Relaxed structures from a DFT study of Ti substituting for Si at the coincidence interface of C54 TiSi2(001) with bcc Ta(110)

They can include metastable forms and reference structures, such as a clean host or a free molecule. Learned potentials proposed many of the starting structures, and made any amorphous part.

A periodic cell (Si71Ta60Ti37), relaxed in r2SCAN with the first 33 atoms held:
168
Lattice="7.1153 4.1324 0 -7.2 12.3972 0 -0.6965 -0.1469 22.2986" pbc="T T T"
Ta 2.035 4.507 18.835
Ta 0.564 1.54 19.219
Ta -2.115 6.433 19.221
Ta 0.659 7.025 19.24
Ta 3.507 7.469 19.218
Ta -0.79 9.544 19.167
Ta -2.353 11.867 19.162
Ta -3.794 14.383 19.241
Ta -1.022 14.981 19.207
Ta -0.773 4.052 19.287
Ta 4.842 4.965 19.277
Ta -3.633 8.828 19.296
Ta 0.491 12.584 19.294
Ta 2.095 10.055 19.424
Ta -5.242 11.346 19.424
Si 4.44 3.232 21.324
Si -0.367 5.791 21.334
Si -2.848 10.268 21.32
Si -0.292 11.151 21.319
Si 2.057 1.671 21.457
Si -0.278 2.968 21.527
Ti 2.036 4.512 21.451
Si 4.355 6.055 21.519
Si -3.042 7.256 21.472
Si 2.013 7.353 21.452
Si -0.079 14.169 21.454
Ti -0.282 0.277 21.595
Ti -2.762 4.611 21.595
Ti -0.439 8.493 21.567
Ti -2.695 12.928 21.564
Ti -5.122 8.642 21.68
Si 1.973 9.988 21.915
Si -5.097 11.433 21.916
Si 3.981 4.011 1.3
Si 1.489 5.333 1.295
Ti -0.856 6.714 1.331
Si -0.801 12.289 1.344
Ti -0.869 15.03 1.305
Ti 1.578 2.59 1.396
Si -0.769 3.987 1.397
Si 6.241 5.383 1.368
Ti 3.894 6.764 1.397
Si 1.537 8.125 1.369
Si -0.925 9.455 1.355
Si -3.268 13.624 1.375
Si -3.207 8.127 1.485
Si 3.905 9.472 1.522
Ti -3.154 10.855 1.519
Ti 1.425 10.889 1.509
Si -5.632 12.287 1.512
Si 1.471 13.61 1.461
Ti 3.913 2.629 3.514
Si 1.572 4.025 3.508
Si 6.322 4.008 3.491
Si 3.858 5.333 3.495
Ti 1.535 6.725 3.485
Si -0.816 8.132 3.498
Ti -0.856 10.886 3.506
Si -0.907 13.635 3.471
Si 1.512 1.251 3.584
Ti -0.843 2.609 3.553
Si -0.893 5.344 3.554
Ti -3.191 6.734 3.623
Si 3.954 8.135 3.601
Si 1.508 9.447 3.558
Si -3.247 9.478 3.607
Ti -5.612 10.876 3.579
Si -3.222 12.303 3.56
Si 1.562 12.271 3.575
Ti 5.09 4.69 5.627
Si 2.742 6.064 5.635
Si 0.331 7.475 5.588
Si 0.364 10.243 5.626
Si -6.867 11.62 5.628
Ti 0.316 12.971 5.625
Si -2.054 14.293 5.61
Si 0.376 1.947 5.714
Si -2.08 3.288 5.737
Si 2.679 3.288 5.667
Ti 0.341 4.663 5.675
Si -4.423 7.459 5.674
Ti -2.012 8.822 5.702
Ti 2.716 8.809 5.718
Si -4.367 10.246 5.681
Si -2.083 11.548 5.678
Ti -4.447 12.952 5.685
Si -2.023 6.188 5.976
Si 5.159 3.24 7.646
Si 0.125 6.219 7.614
Si 0.298 14.387 7.658
Si 2.749 1.927 7.826
Ti 2.483 4.707 7.815
Si 5.064 6.018 7.821
Si 2.61 7.316 7.83
Ti -4.355 8.854 7.756
Ti 0.533 8.938 7.761
Si -1.902 10.237 7.806
Si 2.927 10.336 7.789
Si 0.342 11.605 7.774
Ti 0.355 0.527 7.865
Si 0.2 3.24 7.903
Si -4.455 11.568 7.852
Ti -2.051 12.938 7.853
Ti -2.122 4.606 8.047
Ti -1.989 7.732 8.514
Si 3.957 3.818 9.552
Si -5.72 9.583 9.592
Si 2.736 8.793 9.822
Ti 1.444 2.277 9.947
Ti 0.795 6.982 9.867
Ti -3.102 11.037 9.937
Ti 1.601 11.061 9.901
Ti -0.91 14.956 9.853
Ti 3.823 6.514 9.992
Si 6.058 5.157 10.099
Si -5.639 12.021 10.127
Si -0.651 12.331 10.072
Si -3.253 13.729 10.126
Si -0.838 3.73 10.244
Si -0.482 9.367 10.166
Si -1.636 5.991 10.262
Si 1.902 4.719 10.499
Si -3.633 8.625 10.506
Ta 4.161 3.53 12.067
Ta -1.474 7.858 12.135
Ta -5.855 9.792 12.102
Ta -2.903 4.79 12.201
Ta 1.355 8.543 12.171
Ta -0.205 10.932 12.245
Ta -1.482 2.359 12.328
Ta -0.083 5.451 12.293
Ta -7.257 12.301 12.293
Ta -4.444 12.857 12.265
Ta -1.641 13.396 12.285
Ta 1.332 3.025 12.483
Ta 2.74 6.075 12.496
Ta -4.399 7.229 12.471
Ta -3.016 10.282 12.501
Ta 0.609 1.386 14.648
Ta -0.794 3.939 14.634
Ta 2.062 4.479 14.638
Ta 4.888 5.011 14.581
Ta -2.219 6.404 14.572
Ta 0.614 7.007 14.579
Ta 3.513 7.576 14.639
Ta -0.854 9.429 14.595
Ta -5.175 11.313 14.601
Ta -2.306 11.921 14.644
Ta 0.55 12.456 14.589
Ta -3.722 14.378 14.567
Ta -0.901 14.925 14.59
Ta -3.728 8.858 14.676
Ta 1.978 9.972 14.653
Ta -1.507 2.419 16.932
Ta 1.305 2.91 16.868
Ta 4.186 3.498 16.873
Ta -2.92 4.93 16.912
Ta -0.104 5.491 16.888
Ta 2.802 6.072 16.861
Ta -1.521 7.933 16.89
Ta 1.328 8.55 16.92
Ta -3.032 10.389 16.92
Ta -0.136 10.989 16.912
Ta -7.305 12.313 16.897
Ta -4.47 12.828 16.928
Ta -1.615 13.437 16.878
Ta -4.411 7.379 16.974
Ta -5.862 9.852 16.959

A periodic cell (Si71Ta60Ti37), relaxed in r2SCAN with the first 33 atoms held:
168
Lattice="7.1153 4.1324 0 -7.2 12.3972 0 -0.6965 -0.1469 22.2986" pbc="T T T"
Ta 2.035 4.507 18.835
Ta 0.564 1.54 19.219
Ta -2.115 6.433 19.221
Ta 0.659 7.025 19.24
Ta 3.507 7.469 19.218
Ta -0.79 9.544 19.167
Ta -2.353 11.867 19.162
Ta -3.794 14.383 19.241
Ta -1.022 14.981 19.207
Ta -0.773 4.052 19.287
Ta 4.842 4.965 19.277
Ta -3.633 8.828 19.296
Ta 0.491 12.584 19.294
Ta 2.095 10.055 19.424
Ta -5.242 11.346 19.424
Si 4.44 3.232 21.324
Si -0.367 5.791 21.334
Si -2.848 10.268 21.32
Si -0.292 11.151 21.319
Si 2.057 1.671 21.457
Si -0.278 2.968 21.527
Ti 2.036 4.512 21.451
Si 4.355 6.055 21.519
Si -3.042 7.256 21.472
Si 2.013 7.353 21.452
Si -0.079 14.169 21.454
Ti -0.282 0.277 21.595
Ti -2.762 4.611 21.595
Ti -0.439 8.493 21.567
Ti -2.695 12.928 21.564
Ti -5.122 8.642 21.68
Si 1.973 9.988 21.915
Si -5.097 11.433 21.916
Si 3.981 3.987 1.294
Si 1.49 5.314 1.289
Ti -0.855 6.706 1.324
Ti -0.871 15.009 1.308
Ti 1.575 2.566 1.393
Si -0.775 3.956 1.371
Si 6.241 5.356 1.362
Ti 3.891 6.742 1.385
Si 1.536 8.114 1.366
Si -0.921 9.45 1.368
Si -0.797 12.271 1.353
Si -3.269 13.6 1.382
Si -3.197 8.131 1.471
Si 3.913 9.454 1.509
Ti -3.154 10.844 1.526
Ti 1.434 10.879 1.52
Si -5.632 12.26 1.519
Si 1.468 13.596 1.471
Ti -0.826 2.582 3.526
Ti 3.933 2.61 3.513
Si 1.591 3.998 3.494
Si 6.343 3.983 3.489
Si -0.875 5.321 3.505
Si 3.87 5.309 3.476
Ti 1.538 6.702 3.472
Si -0.811 8.116 3.501
Ti -0.842 10.868 3.533
Si -0.891 13.616 3.485
Si 1.533 1.223 3.587
Ti -3.215 6.726 3.576
Si 3.942 8.101 3.571
Si 1.505 9.422 3.566
Si -3.247 9.456 3.622
Ti -5.59 10.853 3.602
Si -3.199 12.278 3.586
Si 1.576 12.265 3.594
Ti 0.344 4.628 5.637
Ti 5.093 4.655 5.611
Si 2.741 6.037 5.616
Si 0.353 7.428 5.603
Si -6.856 11.587 5.64
Si -2.046 14.263 5.616
Si 0.392 1.922 5.706
Si -2.057 3.232 5.666
Si 2.682 3.25 5.657
Si -1.979 6.033 5.674
Si -4.402 7.415 5.701
Ti -1.987 8.796 5.713
Ti 2.736 8.794 5.717
Si -4.354 10.185 5.734
Si 0.404 10.215 5.664
Si -2.072 11.521 5.715
Ti -4.441 12.915 5.705
Ti 0.326 12.934 5.651
Si 5.143 3.228 7.65
Si 0.31 6.082 7.626
Si 0.295 14.363 7.674
Si 2.754 1.914 7.846
Ti -2.101 4.574 7.813
Ti 2.553 4.676 7.787
Si 5.08 5.996 7.786
Si 2.622 7.307 7.817
Si -1.887 7.364 7.76
Ti 0.46 8.87 7.795
Si 0.375 11.571 7.804
Ti 0.374 0.509 7.864
Si 0.21 3.245 7.873
Ti -4.201 8.76 7.852
Si -1.865 10.204 7.92
Si 2.845 10.254 7.853
Si -4.426 11.538 7.875
Ti -2.042 12.943 7.867
Si 3.986 3.868 9.566
Si -5.688 9.557 9.591
Ti 1.398 2.323 9.949
Ti 3.857 6.548 9.949
Ti 0.63 7.001 9.881
Si 2.667 8.752 9.858
Ti -0.897 14.975 9.855
Ti -2.45 6.399 9.961
Ti 1.575 11.013 9.98
Ti -3.086 11.107 9.98
Si 6.066 5.211 10.065
Si -5.631 12.033 10.133
Si -0.639 12.342 10.085
Si -3.274 13.794 10.13
Si -0.975 4.075 10.198
Si -0.74 9.359 10.194
Si 1.887 4.771 10.47
Si -3.602 8.67 10.527
Ta 4.157 3.586 12.069
Ta -5.879 9.817 12.094
Ta -1.471 2.45 12.249
Ta -2.979 4.854 12.215
Ta 1.246 8.577 12.201
Ta -0.17 5.54 12.261
Ta -1.546 7.899 12.282
Ta -0.245 10.969 12.273
Ta -7.268 12.366 12.273
Ta -4.46 12.911 12.264
Ta -1.659 13.437 12.282
Ta 1.328 3.106 12.481
Ta 2.713 6.149 12.459
Ta -4.433 7.286 12.509
Ta -3.052 10.33 12.526
Ta 4.881 5.063 14.548
Ta 0.592 1.429 14.629
Ta -0.806 3.981 14.597
Ta 2.055 4.526 14.621
Ta -2.252 6.42 14.619
Ta 0.585 7.029 14.579
Ta 3.492 7.6 14.627
Ta -0.883 9.46 14.635
Ta -5.195 11.362 14.603
Ta 0.524 12.492 14.602
Ta -3.739 14.422 14.561
Ta -0.918 14.973 14.578
Ta -3.755 8.893 14.708
Ta 1.946 9.989 14.675
Ta -2.328 11.966 14.651
Ta -1.511 2.434 16.918
Ta 1.297 2.932 16.858
Ta 4.179 3.527 16.865
Ta -2.932 4.931 16.917
Ta -0.113 5.5 16.887
Ta 2.788 6.086 16.856
Ta -1.539 7.945 16.913
Ta 1.315 8.559 16.934
Ta -3.047 10.415 16.933
Ta -0.151 11.011 16.926
Ta -7.317 12.338 16.889
Ta -4.482 12.853 16.925
Ta -1.627 13.467 16.879
Ta -4.427 7.388 16.989
Ta -5.874 9.876 16.959

A periodic cell (Si71Ta60Ti37), relaxed in r2SCAN with the first 33 atoms held:
168
Lattice="7.1153 4.1324 0 -7.2 12.3972 0 -0.6965 -0.1469 22.2986" pbc="T T T"
Ta 2.035 4.507 18.835
Ta 0.564 1.54 19.219
Ta -2.115 6.433 19.221
Ta 0.659 7.025 19.24
Ta 3.507 7.469 19.218
Ta -0.79 9.544 19.167
Ta -2.353 11.867 19.162
Ta -3.794 14.383 19.241
Ta -1.022 14.981 19.207
Ta -0.773 4.052 19.287
Ta 4.842 4.965 19.277
Ta -3.633 8.828 19.296
Ta 0.491 12.584 19.294
Ta 2.095 10.055 19.424
Ta -5.242 11.346 19.424
Si 4.44 3.232 21.324
Si -0.367 5.791 21.334
Si -2.848 10.268 21.32
Si -0.292 11.151 21.319
Si 2.057 1.671 21.457
Si -0.278 2.968 21.527
Ti 2.036 4.512 21.451
Si 4.355 6.055 21.519
Si -3.042 7.256 21.472
Si 2.013 7.353 21.452
Si -0.079 14.169 21.454
Ti -0.282 0.277 21.595
Ti -2.762 4.611 21.595
Ti -0.439 8.493 21.567
Ti -2.695 12.928 21.564
Ti -5.122 8.642 21.68
Si 1.973 9.988 21.915
Si -5.097 11.433 21.916
Si 3.983 4.001 1.296
Si 1.49 5.33 1.289
Ti -0.856 6.713 1.323
Ti -0.869 15.021 1.311
Ti 1.579 2.576 1.384
Si -0.772 3.968 1.375
Si 6.242 5.368 1.368
Ti 3.892 6.75 1.391
Si 1.536 8.117 1.372
Si -0.924 9.45 1.369
Si -0.798 12.276 1.35
Si -3.266 13.607 1.374
Si -3.201 8.13 1.479
Si 3.909 9.459 1.514
Ti -3.155 10.843 1.525
Ti 1.431 10.882 1.518
Si -5.634 12.269 1.515
Si 1.469 13.601 1.468
Ti -0.834 2.598 3.539
Ti 3.93 2.615 3.501
Si 1.594 4.01 3.473
Si 6.33 4.001 3.502
Si -0.9 5.338 3.507
Si 3.872 5.32 3.494
Ti 1.529 6.71 3.486
Si -0.82 8.125 3.518
Ti -0.85 10.875 3.527
Si -0.899 13.625 3.482
Si 1.531 1.237 3.566
Ti -3.216 6.726 3.589
Si 3.938 8.112 3.585
Si 1.496 9.434 3.568
Si -3.243 9.459 3.632
Ti -5.599 10.865 3.593
Si -3.204 12.285 3.568
Si 1.564 12.268 3.59
Si 2.698 3.282 5.634
Ti 0.363 4.655 5.597
Ti 5.106 4.7 5.648
Si 2.762 6.069 5.635
Si 0.311 7.403 5.627
Si -6.86 11.596 5.646
Ti 0.313 12.946 5.646
Si -2.048 14.29 5.61
Si 0.392 1.938 5.695
Si -2.055 3.278 5.707
Si -1.964 6.057 5.735
Si -4.43 7.424 5.68
Ti 2.712 8.793 5.719
Si -4.376 10.207 5.715
Si 0.373 10.207 5.66
Si -2.084 11.533 5.699
Ti -4.445 12.93 5.669
Ti -2.014 8.78 5.755
Si 5.137 3.239 7.667
Si 0.209 5.997 7.671
Si 0.302 14.371 7.687
Si 2.772 1.936 7.763
Si 0.266 3.269 7.768
Ti 2.563 4.693 7.789
Si 2.546 7.33 7.842
Ti -4.26 8.788 7.796
Ti 0.373 8.861 7.782
Si 2.745 10.268 7.809
Si -4.439 11.564 7.848
Si 0.333 11.578 7.796
Ti -2.044 12.956 7.846
Ti 0.364 0.521 7.867
Ti -2.153 4.66 7.916
Si 5.083 6.097 7.875
Si -1.906 10.236 7.888
Si -1.989 7.314 7.999
Si 3.963 3.855 9.586
Si -5.659 9.563 9.607
Si 2.782 8.807 9.829
Ti 1.555 2.242 9.913
Ti 0.658 7.019 9.874
Ti 1.563 11.032 9.945
Ti -3.123 11.08 9.948
Ti -0.891 15.005 9.868
Ti 3.746 6.488 10.015
Ti -0.696 3.828 10.085
Si 6.061 5.236 10.145
Si -5.644 11.998 10.148
Si -0.653 12.366 10.074
Si -3.203 13.761 10.133
Si -0.625 9.439 10.195
Si -1.856 6.172 10.3
Si -3.512 8.571 10.351
Si 1.804 4.719 10.514
Ta 4.106 3.518 12.084
Ta -5.844 9.837 12.11
Ta -2.927 4.804 12.234
Ta -1.474 7.91 12.249
Ta 1.325 8.575 12.158
Ta -0.13 5.502 12.305
Ta -0.172 10.986 12.267
Ta -7.265 12.327 12.312
Ta -4.433 12.87 12.265
Ta -1.624 13.428 12.291
Ta -1.528 2.403 12.371
Ta -4.342 7.28 12.389
Ta -2.993 10.28 12.44
Ta 1.281 3.035 12.479
Ta 2.691 6.083 12.503
Ta -0.814 3.962 14.64
Ta 4.875 5.027 14.583
Ta -2.239 6.425 14.605
Ta 0.599 7.03 14.584
Ta 3.491 7.597 14.649
Ta -3.724 8.892 14.646
Ta -0.846 9.467 14.612
Ta 1.983 10.009 14.629
Ta -5.17 11.332 14.598
Ta -2.31 11.94 14.632
Ta 0.559 12.484 14.596
Ta -3.738 14.397 14.563
Ta -0.906 14.941 14.599
Ta 0.6 1.401 14.65
Ta 2.048 4.5 14.65
Ta -1.515 2.428 16.937
Ta 1.297 2.918 16.871
Ta 4.179 3.506 16.871
Ta -2.933 4.941 16.921
Ta -0.113 5.5 16.894
Ta 2.79 6.083 16.865
Ta -1.52 7.952 16.901
Ta 1.329 8.569 16.927
Ta -3.032 10.405 16.913
Ta -0.133 11.005 16.913
Ta -7.313 12.321 16.903
Ta -4.473 12.84 16.922
Ta -1.618 13.449 16.882
Ta -4.412 7.396 16.964
Ta -5.859 9.865 16.956

A periodic cell (Si71Ta60Ti37), relaxed in r2SCAN with the first 33 atoms held:
168
Lattice="7.1153 4.1324 0 -7.2 12.3972 0 -0.6965 -0.1469 22.2986" pbc="T T T"
Ta 2.035 4.507 18.835
Ta 0.564 1.54 19.219
Ta -2.115 6.433 19.221
Ta 0.659 7.025 19.24
Ta 3.507 7.469 19.218
Ta -0.79 9.544 19.167
Ta -2.353 11.867 19.162
Ta -3.794 14.383 19.241
Ta -1.022 14.981 19.207
Ta -0.773 4.052 19.287
Ta 4.842 4.965 19.277
Ta -3.633 8.828 19.296
Ta 0.491 12.584 19.294
Ta 2.095 10.055 19.424
Ta -5.242 11.346 19.424
Si 4.44 3.232 21.324
Si -0.367 5.791 21.334
Si -2.848 10.268 21.32
Si -0.292 11.151 21.319
Si 2.057 1.671 21.457
Si -0.278 2.968 21.527
Ti 2.036 4.512 21.451
Si 4.355 6.055 21.519
Si -3.042 7.256 21.472
Si 2.013 7.353 21.452
Si -0.079 14.169 21.454
Ti -0.282 0.277 21.595
Ti -2.762 4.611 21.595
Ti -0.439 8.493 21.567
Ti -2.695 12.928 21.564
Ti -5.122 8.642 21.68
Si 1.973 9.988 21.915
Si -5.097 11.433 21.916
Si 3.985 4.001 1.288
Si 1.492 5.336 1.292
Ti -0.857 6.714 1.327
Si -0.794 12.274 1.347
Ti -0.866 15.014 1.297
Ti 1.582 2.579 1.388
Si -0.764 3.974 1.368
Si 6.243 5.371 1.353
Ti 3.895 6.761 1.383
Si 1.542 8.115 1.379
Si -0.921 9.456 1.367
Si -3.266 13.607 1.376
Si -3.202 8.128 1.484
Si 3.904 9.459 1.518
Ti -3.155 10.848 1.53
Ti 1.434 10.879 1.521
Si -5.631 12.274 1.516
Si 1.471 13.598 1.467
Ti -0.816 2.602 3.516
Ti 3.935 2.624 3.501
Si 1.605 4.011 3.483
Si 6.358 3.992 3.459
Si -0.877 5.338 3.514
Si 3.874 5.34 3.47
Ti 1.551 6.713 3.506
Si -0.827 8.135 3.505
Ti -0.848 10.876 3.529
Si -0.892 13.622 3.473
Si 1.536 1.244 3.582
Ti -3.202 6.722 3.604
Si 3.968 8.102 3.603
Si 1.513 9.438 3.575
Si -3.24 9.461 3.637
Ti -5.589 10.86 3.589
Si -3.206 12.289 3.583
Si 1.574 12.265 3.589
Ti 5.114 4.657 5.545
Si 2.686 3.258 5.645
Ti 0.385 4.667 5.611
Si 0.328 7.474 5.585
Si -6.863 11.582 5.626
Ti 0.315 12.944 5.637
Si -2.051 14.279 5.605
Si 0.325 1.919 5.708
Si -2.007 3.272 5.71
Si 2.82 6.043 5.683
Si -4.422 7.428 5.689
Ti 2.725 8.795 5.73
Si -4.372 10.207 5.719
Si 0.384 10.221 5.661
Si -2.083 11.537 5.715
Ti -4.453 12.928 5.697
Si -1.956 6.043 5.762
Ti -2.008 8.793 5.76
Si 5.133 3.281 7.62
Si 0.26 6.157 7.563
Si 0.276 14.367 7.669
Si 2.746 1.932 7.844
Si 0.145 3.231 7.816
Ti 2.383 4.64 7.829
Ti -4.252 8.791 7.807
Ti 0.392 8.87 7.778
Si 2.742 10.27 7.816
Si 0.325 11.588 7.787
Ti 0.391 0.492 7.86
Ti 4.959 5.97 7.906
Si 2.612 7.326 7.905
Si -1.904 10.24 7.906
Si -4.451 11.552 7.865
Ti -2.075 12.985 7.861
Ti -2.135 4.705 8.012
Si -1.968 7.34 8.034
Si 3.962 3.954 9.559
Si -5.67 9.597 9.587
Ti 0.584 6.987 9.845
Ti -0.932 14.999 9.849
Ti 1.316 2.289 9.925
Si 2.668 8.853 9.86
Ti 1.534 11.092 9.938
Ti -3.115 11.097 9.969
Ti 3.709 6.577 10.147
Si -5.647 12.023 10.144
Si -0.654 12.392 10.072
Si -3.314 13.793 10.121
Si 5.943 5.201 10.223
Si -0.63 9.433 10.189
Si -1.063 3.834 10.252
Si -1.949 6.224 10.325
Si -3.529 8.597 10.377
Si 1.821 4.729 10.505
Ta 4.134 3.562 12.079
Ta -5.886 9.816 12.091
Ta -2.968 4.807 12.233
Ta -1.484 7.904 12.249
Ta 1.299 8.569 12.166
Ta -0.164 5.475 12.276
Ta -0.204 10.988 12.258
Ta -7.271 12.342 12.297
Ta -4.456 12.877 12.264
Ta -1.667 13.435 12.265
Ta -1.517 2.413 12.392
Ta -4.373 7.273 12.387
Ta 1.31 3.047 12.49
Ta 2.661 6.073 12.538
Ta -3.03 10.286 12.457
Ta -0.825 3.969 14.646
Ta 2.031 4.49 14.641
Ta 4.865 5.019 14.607
Ta -2.253 6.426 14.608
Ta 0.581 7.032 14.589
Ta -0.86 9.472 14.614
Ta 1.961 10.014 14.634
Ta -5.188 11.336 14.595
Ta -2.325 11.946 14.63
Ta 0.538 12.486 14.588
Ta -3.741 14.396 14.563
Ta -0.917 14.944 14.586
Ta 0.588 1.403 14.654
Ta 3.478 7.602 14.657
Ta -3.743 8.89 14.652
Ta -1.522 2.428 16.939
Ta 1.288 2.917 16.87
Ta 4.174 3.506 16.877
Ta -2.94 4.941 16.923
Ta -0.122 5.503 16.895
Ta 2.779 6.084 16.866
Ta -1.529 7.953 16.897
Ta 1.319 8.568 16.926
Ta -3.041 10.406 16.914
Ta -0.143 11.009 16.911
Ta -7.316 12.32 16.9
Ta -4.481 12.838 16.924
Ta -1.628 13.451 16.878
Ta -4.419 7.397 16.964
Ta -5.868 9.865 16.954

A periodic cell (Si71Ta60Ti37), relaxed in r2SCAN with the first 33 atoms held:
168
Lattice="7.1153 4.1324 0 -7.2 12.3972 0 -0.6965 -0.1469 22.2986" pbc="T T T"
Ta 2.035 4.507 18.835
Ta 0.564 1.54 19.219
Ta -2.115 6.433 19.221
Ta 0.659 7.025 19.24
Ta 3.507 7.469 19.218
Ta -0.79 9.544 19.167
Ta -2.353 11.867 19.162
Ta -3.794 14.383 19.241
Ta -1.022 14.981 19.207
Ta -0.773 4.052 19.287
Ta 4.842 4.965 19.277
Ta -3.633 8.828 19.296
Ta 0.491 12.584 19.294
Ta 2.095 10.055 19.424
Ta -5.242 11.346 19.424
Si 4.44 3.232 21.324
Si -0.367 5.791 21.334
Si -2.848 10.268 21.32
Si -0.292 11.151 21.319
Si 2.057 1.671 21.457
Si -0.278 2.968 21.527
Ti 2.036 4.512 21.451
Si 4.355 6.055 21.519
Si -3.042 7.256 21.472
Si 2.013 7.353 21.452
Si -0.079 14.169 21.454
Ti -0.282 0.277 21.595
Ti -2.762 4.611 21.595
Ti -0.439 8.493 21.567
Ti -2.695 12.928 21.564
Ti -5.122 8.642 21.68
Si 1.973 9.988 21.915
Si -5.097 11.433 21.916
Si 3.971 3.987 1.297
Si 1.484 5.312 1.287
Ti -0.86 6.702 1.332
Ti -0.88 15.003 1.309
Ti 1.569 2.559 1.389
Si -0.78 3.954 1.376
Si 6.233 5.35 1.363
Ti 3.886 6.739 1.386
Si 1.535 8.11 1.367
Si -0.933 9.431 1.374
Si -0.807 12.26 1.353
Si -3.275 13.591 1.378
Si -3.208 8.108 1.495
Si 3.901 9.458 1.522
Ti -3.165 10.826 1.537
Ti 1.42 10.869 1.518
Si -5.642 12.252 1.519
Si 1.463 13.586 1.47
Ti -0.85 2.578 3.535
Ti 3.916 2.6 3.506
Si 1.565 3.992 3.48
Si 6.325 3.977 3.493
Si -0.893 5.325 3.525
Si 3.848 5.311 3.481
Ti 1.519 6.697 3.474
Ti -0.86 10.856 3.533
Si -0.908 13.606 3.482
Si 1.512 1.217 3.582
Ti -3.196 6.704 3.635
Si -0.798 8.091 3.553
Si 3.932 8.089 3.578
Si 1.491 9.418 3.566
Ti -5.607 10.846 3.601
Si -3.219 12.271 3.583
Si 1.558 12.254 3.59
Si -3.237 9.437 3.651
Si 2.658 3.223 5.636
Ti 0.338 4.602 5.624
Ti 5.065 4.638 5.61
Si 2.69 6.037 5.632
Ti 0.3 12.933 5.65
Si -2.063 14.256 5.614
Si 0.356 1.91 5.705
Si 5.009 7.345 5.685
Si -4.455 7.419 5.691
Si 0.377 7.367 5.657
Ti 2.72 8.799 5.709
Si -4.378 10.193 5.73
Si 0.373 10.192 5.658
Si -2.096 11.521 5.71
Si -6.884 11.566 5.654
Ti -4.466 12.905 5.697
Si -1.946 5.967 5.808
Ti -1.997 8.758 5.783
Si 5.099 3.215 7.657
Si 0.279 14.343 7.704
Si 2.729 1.909 7.832
Ti 2.549 4.636 7.753
Si 5.046 5.972 7.781
Si 2.389 7.272 7.804
Ti -4.28 8.776 7.821
Ti 0.344 8.911 7.81
Si 2.721 10.278 7.806
Si 0.309 11.582 7.814
Ti 0.323 0.519 7.871
Si 0.166 3.27 7.866
Ti -0.037 5.982 7.889
Si -1.941 10.244 7.902
Si -4.474 11.547 7.87
Ti -2.079 12.948 7.866
Ti -2.33 4.506 7.977
Si -2.126 7.41 8.092
Si 3.927 3.857 9.575
Si -5.658 9.556 9.64
Si 2.777 8.833 9.813
Ti 1.389 2.325 9.942
Ti 3.807 6.533 9.916
Ti -0.919 14.98 9.862
Ti 0.736 7.258 10.005
Ti 1.516 11.001 9.981
Ti -3.158 11.087 9.973
Si 6.015 5.179 10.094
Si -5.664 12.036 10.137
Si -0.672 12.364 10.087
Si -3.288 13.785 10.135
Si -0.961 3.803 10.16
Si -1.605 6.187 10.151
Si -0.723 9.497 10.248
Si 1.82 4.826 10.399
Si -3.498 8.521 10.353
Ta 4.167 3.598 12.078
Ta -2.902 4.897 12.127
Ta -5.879 9.874 12.127
Ta -1.493 7.881 12.236
Ta 1.329 8.657 12.219
Ta -1.493 2.434 12.286
Ta -0.098 5.511 12.252
Ta -0.217 11.022 12.309
Ta -7.27 12.367 12.286
Ta -4.457 12.893 12.271
Ta -1.661 13.453 12.284
Ta 1.347 3.109 12.447
Ta 2.723 6.156 12.426
Ta -4.408 7.348 12.442
Ta -3.019 10.281 12.448
Ta 0.597 1.438 14.633
Ta -0.804 3.985 14.595
Ta 2.059 4.528 14.6
Ta 4.882 5.065 14.561
Ta -2.234 6.431 14.579
Ta 0.609 7.04 14.578
Ta 3.507 7.616 14.609
Ta -0.859 9.475 14.633
Ta 1.972 10.018 14.643
Ta -5.188 11.363 14.605
Ta -2.326 11.959 14.637
Ta 0.539 12.507 14.613
Ta -3.737 14.423 14.563
Ta -0.917 14.977 14.596
Ta -3.736 8.91 14.66
Ta 2.793 6.094 16.847
Ta -1.515 2.444 16.916
Ta 1.296 2.934 16.857
Ta 4.178 3.528 16.867
Ta -2.929 4.944 16.903
Ta -0.109 5.502 16.879
Ta -1.524 7.946 16.896
Ta 1.328 8.566 16.92
Ta -3.036 10.412 16.917
Ta -0.14 11.01 16.924
Ta -7.318 12.344 16.896
Ta -4.477 12.852 16.922
Ta -1.625 13.463 16.881
Ta -4.415 7.398 16.972
Ta -5.868 9.88 16.961
